Relaxed point defects in Hg2CdTeSe2 (Cmc21)

Each is one defect in a periodic cell, named by the atoms that it adds and removes. Nearby atoms may have rearranged, and its site needn't be the most stable one. Unless it was free, the lattice is the bulk crystal's, which may come from another functional.

One Hg vacancy (Cd8Hg15Se16Te8), relaxed in r2SCAN+rVV10:
47
Lattice="0 7.655 -7.2613 0 7.655 7.2613 13.2524 0 0" pbc="T T T"
Se 2.307 8.903 -4.903
Se 11.072 8.934 -4.661
Te 0.053 4.952 -4.574
Te 6.638 8.95 -4.572
Se 4.361 5.093 -4.452
Se 8.881 5.065 -4.524
Cd 0.152 9.904 -3.851
Hg 11.081 6.444 -3.77
Cd 6.641 6.253 -3.749
Hg 2.12 6.642 -3.688
Hg 4.234 10.221 -3.707
Hg 8.941 10.192 -3.603
Se 2.388 6.337 -1.011
Se 11.022 6.42 -1.029
Se 4.42 10.168 -0.993
Te 0.102 10.254 -1.034
Se 10.88 13.901 -0.978
Te 6.584 14.085 -1.01
Te 0.603 1.772 -0.877
Se 9.06 2.515 -0.925
Te 6.611 6.266 -0.92
Se 8.891 10.183 -0.93
Se 4.298 2.336 -0.77
Cd 6.661 8.975 -0.182
Cd 13.208 12.969 -0.171
Hg 11.214 1.103 -0.138
Cd 6.715 1.515 -0.135
Hg 8.945 5.022 0.013
Cd 0.071 5.785 -0.046
Hg 2.296 8.816 0.008
Hg 11.072 8.938 -0.003
Hg 4.414 4.772 0.122
Hg 8.746 12.659 0.083
Hg 4.833 12.393 0.296
Te 13.243 5.021 2.611
Se 2.45 9.012 2.636
Se 8.849 5.036 2.681
Te 6.678 8.917 2.653
Se 11.102 8.885 2.681
Se 4.266 5.132 2.78
Cd 6.589 6.187 3.42
Hg 10.967 6.383 3.604
Hg 2.107 6.585 3.639
Cd 0.142 9.883 3.581
Hg 8.953 10.2 3.655
Hg 4.59 10.327 3.942
Se 1.794 7.116 6.31

One Hg vacancy (Cd8Hg15Se16Te8, charge +2), relaxed in r2SCAN+rVV10:
47
Lattice="0 7.655 -7.2613 0 7.655 7.2613 13.2524 0 0" pbc="T T T"
Se 2.304 8.887 -4.948
Te 6.66 8.884 -4.7
Se 8.828 5.113 -4.585
Te 13.09 5.157 -4.645
Se 4.317 5.126 -4.517
Se 10.978 9.053 -4.468
Cd 0.134 9.931 -3.801
Cd 6.585 6.219 -3.725
Hg 2.088 6.454 -3.706
Hg 4.771 10.572 -3.677
Hg 10.83 6.535 -3.571
Hg 8.709 10.382 -3.565
Se 2.416 6.326 -1.058
Se 11.002 13.856 -1.129
Te 0.064 10.037 -1
Se 4.343 10.288 -1.043
Te 6.635 14.154 -1.034
Se 9.212 2.442 -0.918
Se 10.979 6.315 -0.932
Te 6.672 6.387 -0.932
Se 8.851 10.243 -0.937
Se 2.16 14.18 -0.851
Se 4.346 2.381 -0.796
Cd 6.787 1.623 -0.276
Cd 6.576 9.116 -0.21
Cd 13.24 12.736 -0.236
Cd 0.104 5.819 -0.061
Hg 4.544 4.827 0.008
Hg 8.832 4.866 0.003
Hg 2.394 8.748 0.034
Hg 10.9 8.822 -0.046
Hg 8.789 12.73 0.011
Te 1.085 1.004 0.07
Hg 4.733 12.602 0.182
Hg 10.977 0.594 0.371
Te 0.02 5.029 2.616
Te 6.665 9.025 2.605
Se 11.003 8.952 2.647
Se 8.783 5.137 2.655
Se 4.24 5.267 2.661
Se 2.46 9.049 2.692
Cd 0.09 10.052 2.792
Cd 6.541 6.329 3.405
Hg 10.973 6.437 3.414
Hg 2.05 6.653 3.654
Hg 8.878 10.311 3.73
Hg 4.664 10.431 3.948

One Hg vacancy (Cd8Hg15Se16Te8, charge +4), relaxed in r2SCAN+rVV10:
47
Lattice="0 7.655 -7.2613 0 7.655 7.2613 13.2524 0 0" pbc="T T T"
Se 2.427 8.782 -4.782
Se 8.902 5.07 -4.633
Te 13.099 5.211 -4.622
Te 6.719 8.873 -4.62
Se 11.042 8.977 -4.62
Se 4.466 5.034 -4.486
Cd 0.142 9.956 -3.942
Hg 2.23 6.057 -3.661
Cd 6.718 6.198 -3.749
Hg 10.786 6.568 -3.578
Hg 8.925 10.246 -3.536
Hg 4.674 10.301 -3.546
Te 13.245 10.26 -1.115
Se 8.776 2.644 -0.976
Te 6.614 6.296 -0.955
Se 2.275 6.438 -1.03
Se 10.926 6.398 -0.955
Te 6.693 14.052 -1.005
Se 11.098 14.059 -0.987
Se 4.21 2.53 -0.882
Se 4.338 10.232 -0.936
Se 8.794 10.224 -0.915
Se 2.427 14.197 -0.88
Cd 6.583 1.4 -0.15
Cd 6.563 9.014 -0.16
Cd 0.091 12.941 -0.171
Hg 10.931 8.926 -0.08
Te 2.126 1.289 -0.049
Cd 13.243 5.841 -0.013
Hg 2.191 8.944 -0.025
Hg 8.958 12.71 -0.044
Hg 10.398 0.971 0.132
Hg 8.867 5.073 0.161
Hg 4.33 5.271 0.193
Hg 4.699 12.601 0.162
Te 13.201 5.038 2.636
Se 10.955 8.868 2.624
Se 2.217 8.937 2.68
Te 6.703 8.884 2.66
Se 8.858 5.048 2.759
Se 4.319 5.084 2.795
Cd 13.175 10.123 2.855
Cd 6.614 6.203 3.454
Hg 2.148 6.447 3.511
Hg 4.436 10.146 3.478
Hg 10.936 6.425 3.624
Hg 8.93 10.289 3.626

One Hg vacancy (Cd8Hg15Se16Te8, charge +1, atomic moments summing to 0.6 μB), relaxed in r2SCAN+rVV10:
47
Lattice="0 7.655 -7.2613 0 7.655 7.2613 13.2524 0 0" pbc="T T T"
Se 4.351 5.175 -4.79
Te 6.46 8.95 -4.783
Se 8.833 5.055 -4.647
Se 2.002 8.84 -4.608
Se 10.885 8.944 -4.52
Te 13.226 5.058 -4.336
Cd 6.601 6.253 -3.945
Hg 10.853 6.457 -3.656
Hg 2.361 6.447 -3.607
Hg 4.11 10.005 -3.583
Cd 13.147 9.975 -3.603
Hg 8.593 10.135 -3.556
Se 4.878 3.071 -1.368
Te 6.693 6.489 -1.098
Se 9.151 2.696 -0.98
Se 10.938 6.319 -0.963
Te 6.558 14.144 -0.953
Se 2.372 6.289 -0.943
Se 4.412 10.249 -0.941
Se 8.977 10.27 -0.941
Se 11.118 13.931 -0.946
Se 2.031 14.194 -0.903
Te 0.017 10.131 -0.825
Cd 6.814 1.592 -0.352
Hg 4.135 12.821 -0.259
Cd 6.724 9.158 -0.212
Cd 0.026 5.661 -0.119
Hg 8.816 12.79 -0.086
Te 3.055 1.736 -0.045
Hg 2.378 8.781 -0.014
Hg 10.963 8.755 0.068
Cd 0.057 12.794 0.107
Hg 10.611 0.868 0.179
Hg 8.752 5.126 0.191
Hg 4.585 5.274 0.294
Te 13.192 4.945 2.569
Te 6.604 8.857 2.586
Se 2.272 8.719 2.703
Se 4.356 4.978 2.841
Se 8.834 5.023 2.793
Se 10.934 8.855 2.756
Cd 0.023 9.95 2.994
Hg 4.295 10.331 3.202
Cd 6.597 6.192 3.535
Hg 11.021 6.351 3.613
Hg 8.758 10.256 3.626
Hg 2.127 6.185 3.773

One Hg vacancy (Cd8Hg15Se16Te8, charge +3, atomic moments summing to 0.6 μB), relaxed in r2SCAN+rVV10:
47
Lattice="0 7.655 -7.2613 0 7.655 7.2613 13.2524 0 0" pbc="T T T"
Te 6.633 8.906 -4.689
Se 4.421 5.097 -4.613
Se 8.87 5.074 -4.631
Se 10.957 8.939 -4.576
Te 13.197 5.165 -4.512
Se 2.263 8.882 -4.524
Cd 6.665 6.232 -3.827
Cd 13.218 10.027 -3.846
Hg 2.317 6.288 -3.627
Hg 10.852 6.473 -3.612
Hg 4.494 10.204 -3.558
Hg 8.802 10.237 -3.573
Se 4.403 2.663 -1.001
Se 8.934 2.673 -0.991
Te 6.615 6.334 -1.02
Se 2.295 6.377 -0.973
Se 10.917 6.392 -0.963
Te -0.001 10.22 -1.022
Se 2.27 14.011 -0.973
Se 11.051 14.008 -0.984
Te 6.652 14.101 -0.986
Se 4.387 10.22 -0.93
Se 8.836 10.225 -0.938
Cd 6.692 1.501 -0.236
Cd 6.621 9.032 -0.172
Cd 13.246 12.889 -0.062
Te 2.444 1.16 0.049
Cd 13.228 5.808 -0.037
Hg 2.27 8.89 -0.045
Hg 10.939 8.893 -0.038
Hg 4.493 12.694 -0.011
Hg 8.873 12.702 -0.035
Hg 10.474 0.934 0.153
Hg 8.822 5.105 0.153
Hg 4.402 5.192 0.186
Te 13.214 5.065 2.624
Te 6.653 8.892 2.638
Se 2.277 8.898 2.665
Se 10.963 8.898 2.658
Se 4.381 5.047 2.783
Se 8.867 5.063 2.756
Cd 13.242 10.066 2.89
Cd 6.633 6.222 3.485
Hg 2.222 6.399 3.515
Hg 4.42 10.264 3.488
Hg 10.969 6.438 3.611
Hg 8.864 10.279 3.599

One Hg vacancy (Cd8Hg15Se16Te8, charge +4), loosely relaxed in HSE06:
47
Lattice="0 7.655 -7.2613 0 7.655 7.2613 13.2524 0 0" pbc="T T T"
Se 2.406 8.786 -4.815
Se 8.892 5.08 -4.629
Te 13.107 5.202 -4.617
Te 6.715 8.876 -4.609
Se 11.033 8.96 -4.626
Se 4.462 5.022 -4.496
Cd 0.123 9.965 -3.927
Cd 6.7 6.207 -3.733
Hg 2.238 6.027 -3.646
Hg 10.785 6.558 -3.58
Hg 8.933 10.249 -3.551
Hg 4.693 10.324 -3.534
Te 13.24 10.257 -1.101
Se 8.776 2.635 -0.978
Se 2.264 6.441 -1.018
Se 10.93 6.411 -0.956
Te 6.698 14.055 -0.993
Se 11.091 14.071 -0.991
Se 4.196 2.506 -0.88
Te 6.613 6.296 -0.943
Se 4.357 10.225 -0.93
Se 8.81 10.231 -0.93
Se 2.405 14.213 -0.878
Cd 0.069 12.932 -0.155
Te 2.126 1.287 -0.065
Cd 6.585 1.391 -0.132
Hg 10.922 8.931 -0.075
Cd 6.586 9.002 -0.146
Cd 13.238 5.8 -0.019
Hg 2.197 8.956 -0.038
Hg 8.97 12.712 -0.045
Hg 10.423 0.994 0.115
Hg 8.879 5.069 0.152
Hg 4.324 5.282 0.19
Hg 4.72 12.589 0.159
Te 13.199 5.043 2.64
Se 10.965 8.872 2.624
Se 2.21 8.93 2.662
Te 6.705 8.888 2.672
Se 4.319 5.095 2.788
Se 8.858 5.057 2.751
Cd 13.18 10.13 2.874
Cd 6.611 6.216 3.472
Hg 2.143 6.446 3.494
Hg 4.424 10.134 3.456
Hg 10.933 6.423 3.62
Hg 8.944 10.295 3.619

One Hg vacancy (Cd8Hg15Se16Te8, charge +3, atomic moments summing to 0.6 μB), relaxed in HSE06:
47
Lattice="0 7.655 -7.2613 0 7.655 7.2613 13.2524 0 0" pbc="T T T"
Te 6.642 8.904 -4.68
Se 4.42 5.086 -4.612
Se 8.874 5.075 -4.631
Se 2.264 8.866 -4.556
Se 10.962 8.928 -4.586
Te 13.194 5.162 -4.518
Cd 6.663 6.232 -3.815
Cd 13.222 10.028 -3.834
Hg 2.315 6.26 -3.626
Hg 10.85 6.471 -3.608
Hg 4.505 10.208 -3.563
Hg 8.82 10.237 -3.577
Se 4.373 2.651 -1
Se 8.911 2.658 -0.99
Te 6.616 6.332 -1.005
Se 2.287 6.395 -0.973
Se 10.928 6.404 -0.96
Te 13.249 10.226 -1.015
Se 2.273 14.037 -0.957
Se 11.052 14.022 -0.982
Te 6.657 14.1 -0.974
Se 4.385 10.223 -0.938
Se 8.835 10.226 -0.943
Cd 6.664 1.498 -0.227
Cd 6.619 9.023 -0.159
Hg 2.267 8.907 -0.051
Cd 13.243 12.886 -0.057
Te 2.448 1.157 0.047
Cd 13.23 5.773 -0.037
Hg 10.936 8.906 -0.047
Hg 4.501 12.694 -0.01
Hg 8.884 12.704 -0.04
Hg 10.487 0.955 0.137
Hg 8.837 5.1 0.145
Hg 4.392 5.199 0.177
Te 13.215 5.068 2.634
Se 10.971 8.892 2.649
Se 8.867 5.067 2.749
Se 2.265 8.898 2.657
Te 6.657 8.896 2.653
Se 4.373 5.053 2.775
Cd 13.237 10.075 2.911
Cd 6.629 6.226 3.501
Hg 2.22 6.403 3.509
Hg 4.412 10.249 3.475
Hg 10.967 6.435 3.611
Hg 8.882 10.278 3.596

One Hg vacancy (Cd8Hg15Se16Te8, charge +2), relaxed in HSE06:
47
Lattice="0 7.655 -7.2613 0 7.655 7.2613 13.2524 0 0" pbc="T T T"
Se 2.254 8.863 -4.937
Te 6.658 8.902 -4.683
Se 8.834 5.117 -4.589
Te 13.102 5.159 -4.643
Se 4.338 5.127 -4.521
Se 10.978 9.014 -4.48
Cd 0.111 9.953 -3.795
Cd 6.596 6.237 -3.714
Hg 2.107 6.431 -3.71
Hg 4.769 10.578 -3.657
Hg 10.835 6.514 -3.56
Hg 8.733 10.372 -3.573
Se 2.398 6.35 -1.059
Se 11.006 13.872 -1.109
Te 0.063 10.044 -1.001
Se 4.363 10.284 -1.025
Te 6.649 14.132 -1.024
Se 9.174 2.461 -0.928
Se 10.988 6.336 -0.929
Te 6.67 6.378 -0.925
Se 8.855 10.236 -0.945
Se 2.121 14.171 -0.869
Se 4.368 2.412 -0.819
Cd 6.775 1.586 -0.26
Cd 6.589 9.097 -0.196
Cd 13.228 12.726 -0.219
Cd 0.103 5.782 -0.062
Hg 10.907 8.841 -0.052
Hg 4.528 4.844 0.004
Hg 8.847 4.885 0.003
Hg 2.395 8.765 0.026
Hg 8.809 12.717 0.004
Te 1.098 0.989 0.066
Hg 4.726 12.604 0.182
Hg 10.943 0.626 0.349
Te 0.012 5.044 2.626
Se 11.006 8.94 2.635
Te 6.668 9.037 2.616
Se 8.795 5.131 2.655
Se 4.268 5.263 2.662
Se 2.426 9.031 2.677
Cd 0.075 10.068 2.808
Cd 6.56 6.354 3.411
Hg 10.965 6.435 3.424
Hg 2.063 6.635 3.638
Hg 8.896 10.312 3.712
Hg 4.638 10.425 3.924

One Hg vacancy (Cd8Hg15Se16Te8, charge +1, atomic moments summing to 0.6 μB), relaxed in HSE06:
47
Lattice="0 7.655 -7.2613 0 7.655 7.2613 13.2524 0 0" pbc="T T T"
Se 4.361 5.131 -4.735
Te 6.484 8.947 -4.737
Se 8.828 5.046 -4.628
Se 2.053 8.813 -4.561
Se 10.896 8.892 -4.51
Te 13.225 5.059 -4.423
Cd 6.599 6.255 -3.905
Cd 13.17 9.966 -3.67
Hg 2.335 6.391 -3.621
Hg 10.877 6.389 -3.636
Hg 4.147 10.064 -3.612
Hg 8.658 10.155 -3.587
Se 4.845 3.02 -1.31
Te 6.711 6.478 -1.07
Se 9.085 2.675 -0.974
Se 10.978 6.348 -0.954
Se 4.393 10.284 -0.964
Se 8.913 10.259 -0.951
Se 11.058 13.965 -0.951
Se 2.349 6.348 -0.947
Te 13.236 10.151 -0.868
Te 6.564 14.104 -0.942
Se 2.061 14.178 -0.926
Cd 6.775 1.535 -0.297
Cd 6.658 9.153 -0.195
Hg 4.15 12.841 -0.169
Hg 8.82 12.755 -0.061
Te 3.079 1.658 0.012
Cd 0.047 5.695 -0.034
Hg 10.938 8.816 0.032
Hg 2.361 8.855 -0.038
Cd 0.033 12.831 0.017
Hg 8.818 5.134 0.147
Hg 10.575 0.899 0.194
Hg 4.543 5.293 0.209
Te 13.199 4.981 2.63
Te 6.619 8.873 2.605
Se 2.273 8.737 2.663
Se 10.941 8.84 2.717
Se 4.367 4.997 2.772
Se 8.824 5.029 2.76
Cd 0.02 9.961 2.924
Hg 4.306 10.288 3.303
Cd 6.591 6.209 3.535
Hg 10.982 6.344 3.62
Hg 8.804 10.239 3.624
Hg 2.194 6.194 3.76

One Hg vacancy (Cd8Hg15Se16Te8), relaxed in HSE06:
47
Lattice="0 7.655 -7.2613 0 7.655 7.2613 13.2524 0 0" pbc="T T T"
Se 2.302 8.902 -4.848
Se 11.073 8.921 -4.658
Te 0.052 4.975 -4.569
Te 6.641 8.95 -4.565
Se 4.382 5.083 -4.455
Se 8.881 5.059 -4.539
Hg 11.062 6.436 -3.767
Cd 0.14 9.92 -3.836
Cd 6.648 6.259 -3.737
Hg 2.143 6.626 -3.675
Hg 4.243 10.221 -3.698
Hg 8.947 10.187 -3.61
Se 2.365 6.353 -0.998
Se 11.021 6.43 -1.023
Te 0.101 10.248 -1.016
Se 4.426 10.172 -0.985
Se 10.892 13.912 -0.983
Te 6.595 14.07 -0.997
Te 0.571 1.73 -0.911
Se 9.051 2.52 -0.935
Te 6.617 6.269 -0.916
Se 8.89 10.187 -0.937
Se 4.33 2.376 -0.795
Cd 6.661 8.967 -0.175
Cd 13.198 12.952 -0.155
Hg 11.192 1.108 -0.138
Cd 6.714 1.495 -0.121
Hg 8.951 5.027 0.005
Cd 0.056 5.77 -0.031
Hg 2.311 8.827 0.011
Hg 11.064 8.95 -0.01
Hg 4.407 4.798 0.119
Hg 8.766 12.666 0.068
Hg 4.838 12.392 0.301
Te 13.243 5.031 2.629
Se 2.435 9.003 2.635
Se 8.858 5.034 2.674
Te 6.681 8.917 2.66
Se 11.098 8.877 2.673
Se 4.282 5.125 2.775
Cd 6.601 6.194 3.434
Hg 10.962 6.377 3.606
Hg 2.119 6.58 3.615
Cd 0.134 9.903 3.558
Hg 8.961 10.196 3.645
Hg 4.585 10.318 3.917
Se 1.749 7.107 6.27

One Hg vacancy (Cd8Hg15Se16Te8, charge -1, atomic moments summing to 0.7 μB), loosely relaxed in HSE06:
47
Lattice="0 7.655 -7.2613 0 7.655 7.2613 13.2524 0 0" pbc="T T T"
Se 2.217 8.898 -4.84
Te 0.045 5.069 -4.606
Se 4.338 5.091 -4.606
Se 8.869 5.084 -4.595
Se 11.018 8.929 -4.634
Te 6.564 8.959 -4.623
Cd 6.596 6.249 -3.852
Cd 0.072 10.014 -3.839
Hg 11.027 6.43 -3.704
Hg 4.14 10.189 -3.663
Hg 8.881 10.21 -3.673
Hg 2.271 6.601 -3.623
Se 8.88 2.563 -0.968
Se 2.25 6.391 -0.968
Te 6.565 6.384 -1.006
Se 11.046 6.372 -0.989
Te 0.038 10.206 -1.014
Se 8.892 10.217 -0.967
Se 4.338 10.256 -0.982
Te 6.58 14.029 -0.979
Te 0.33 2.39 -0.888
Se 4.209 2.432 -0.885
Se 11.017 14.071 -0.947
Se 2.181 14.26 -0.911
Cd 6.559 1.469 -0.21
Cd 0.016 5.109 -0.239
Cd 6.607 9.103 -0.192
Cd 0.049 12.918 -0.187
Hg 11.151 1.386 -0.129
Hg 4.333 4.9 -0.058
Hg 8.874 5.092 -0.056
Hg 4.171 12.79 -0.055
Hg 11.026 8.882 0.006
Hg 8.888 12.748 -0.025
Hg 2.282 8.87 0.063
Te 0.027 5.091 2.614
Se 8.866 5.089 2.647
Te 6.565 8.949 2.634
Se 4.36 5.072 2.66
Se 2.264 8.895 2.693
Se 11.038 8.905 2.689
Cd 6.606 6.234 3.46
Hg 11.007 6.371 3.644
Cd 0.027 10.047 3.596
Hg 8.874 10.214 3.6
Hg 2.283 6.381 3.753
Hg 4.332 10.321 3.793

One Hg vacancy (Cd8Hg15Se16Te8, charge -2), relaxed in HSE06:
47
Lattice="0 7.655 -7.2613 0 7.655 7.2613 13.2524 0 0" pbc="T T T"
Se 2.229 8.906 -4.834
Te 0.053 5.091 -4.618
Se 4.349 5.089 -4.606
Se 8.87 5.081 -4.593
Se 11.024 8.924 -4.62
Te 6.577 8.972 -4.618
Cd 6.602 6.254 -3.849
Cd 0.084 10.027 -3.843
Hg 11.036 6.421 -3.687
Hg 8.89 10.213 -3.658
Hg 2.284 6.612 -3.616
Hg 4.151 10.198 -3.646
Se 8.865 2.56 -0.96
Se 2.246 6.39 -0.951
Te 6.581 6.372 -1
Se 11.033 6.388 -0.977
Te 0.033 10.202 -1.004
Se 4.371 10.233 -0.963
Se 8.894 10.223 -0.958
Te 6.58 14.012 -0.967
Te 0.315 2.386 -0.884
Se 4.213 2.427 -0.875
Se 11.029 14.082 -0.936
Se 2.211 14.285 -0.892
Cd 0.003 5.083 -0.27
Cd 6.554 1.452 -0.207
Cd 6.628 9.083 -0.176
Cd 0.083 12.93 -0.204
Hg 11.147 1.395 -0.102
Hg 4.335 4.887 -0.058
Hg 4.144 12.758 -0.064
Hg 8.877 5.08 -0.045
Hg 11.036 8.889 0.019
Hg 8.896 12.757 -0.029
Hg 2.285 8.86 0.081
Te 0.026 5.102 2.598
Te 6.573 8.955 2.646
Se 4.378 5.071 2.658
Se 8.869 5.085 2.657
Se 2.257 8.889 2.717
Se 11.033 8.901 2.697
Cd 6.613 6.238 3.47
Cd 0.02 10.07 3.598
Hg 8.875 10.219 3.611
Hg 11.027 6.368 3.656
Hg 2.287 6.358 3.779
Hg 4.322 10.328 3.796
